Relaxed structures: Cu(111) on KBr(001) (rock salt structure)

The metal film is strained to fit the substrate, and the learned potential PET-MAD placed it. DFT then relaxed the substrate's upper half and the film's two nearest planes, with the rest of the film rigid.

The substrate's slab alone (12 Br and 12 K atoms), relaxed in r2SCAN+rVV10:
24
Lattice="9.2442 0 0 0 9.2442 0 0 0 26.7745" pbc="T T F"
Br 2.312 2.307 5.5
Br 6.934 2.307 5.5
K 0.002 4.617 5.517
K 4.624 4.617 5.517
Br 2.312 6.929 5.5
Br 6.934 6.929 5.5
K 0.002 9.239 5.517
K 4.624 9.239 5.517
Br 0 0 8.8
Br 4.622 0 8.8
K 2.311 2.311 8.8
K 6.933 2.311 8.8
Br 0 4.622 8.8
Br 4.622 4.622 8.8
K 2.311 6.933 8.8
K 6.933 6.933 8.8
K 0.001 0.001 12.086
K 4.623 0.001 12.086
Br 2.306 2.309 12.097
Br 6.928 2.309 12.097
K 0.001 4.623 12.086
K 4.623 4.623 12.086
Br 2.306 6.932 12.097
Br 6.928 6.932 12.097

The strained film alone (60 Cu atoms), relaxed in r2SCAN+rVV10:
60
Lattice="9.2442 0 0 0 9.2442 0 0 0 26.7745" pbc="T T F"
Cu 4.681 0.055 14.462
Cu 7.146 0.672 14.462
Cu 0.367 1.288 14.462
Cu 2.832 1.904 14.462
Cu 5.297 2.52 14.462
Cu 7.762 3.137 14.462
Cu 0.983 3.753 14.462
Cu 3.448 4.369 14.462
Cu 5.913 4.986 14.462
Cu 8.378 5.602 14.462
Cu 1.599 6.218 14.462
Cu 4.064 6.834 14.462
Cu 6.529 7.451 14.462
Cu 8.995 8.067 14.462
Cu 2.215 8.683 14.462
Cu 8.562 0.239 16.472
Cu 1.783 0.855 16.472
Cu 4.248 1.472 16.472
Cu 6.713 2.088 16.472
Cu 9.178 2.704 16.472
Cu 2.399 3.32 16.472
Cu 4.864 3.937 16.472
Cu 7.329 4.553 16.472
Cu 0.55 5.169 16.472
Cu 3.015 5.786 16.472
Cu 5.48 6.402 16.472
Cu 7.945 7.018 16.472
Cu 1.166 7.634 16.472
Cu 3.632 8.251 16.472
Cu 6.097 8.867 16.472
Cu 3.204 0.426 18.497
Cu 5.669 1.042 18.497
Cu 8.134 1.659 18.497
Cu 1.355 2.275 18.497
Cu 3.82 2.891 18.497
Cu 6.285 3.507 18.497
Cu 8.751 4.124 18.497
Cu 1.972 4.74 18.497
Cu 4.437 5.356 18.497
Cu 6.902 5.973 18.497
Cu 0.123 6.589 18.497
Cu 2.588 7.205 18.497
Cu 5.053 7.821 18.497
Cu 7.518 8.438 18.497
Cu 0.739 9.054 18.497
Cu 4.642 0.015 20.553
Cu 7.107 0.632 20.553
Cu 0.328 1.248 20.553
Cu 2.793 1.864 20.553
Cu 5.258 2.48 20.553
Cu 7.723 3.097 20.553
Cu 0.944 3.713 20.553
Cu 3.41 4.329 20.553
Cu 5.875 4.945 20.553
Cu 8.34 5.562 20.553
Cu 1.561 6.178 20.553
Cu 4.026 6.794 20.553
Cu 6.491 7.411 20.553
Cu 8.956 8.027 20.553
Cu 2.177 8.643 20.553
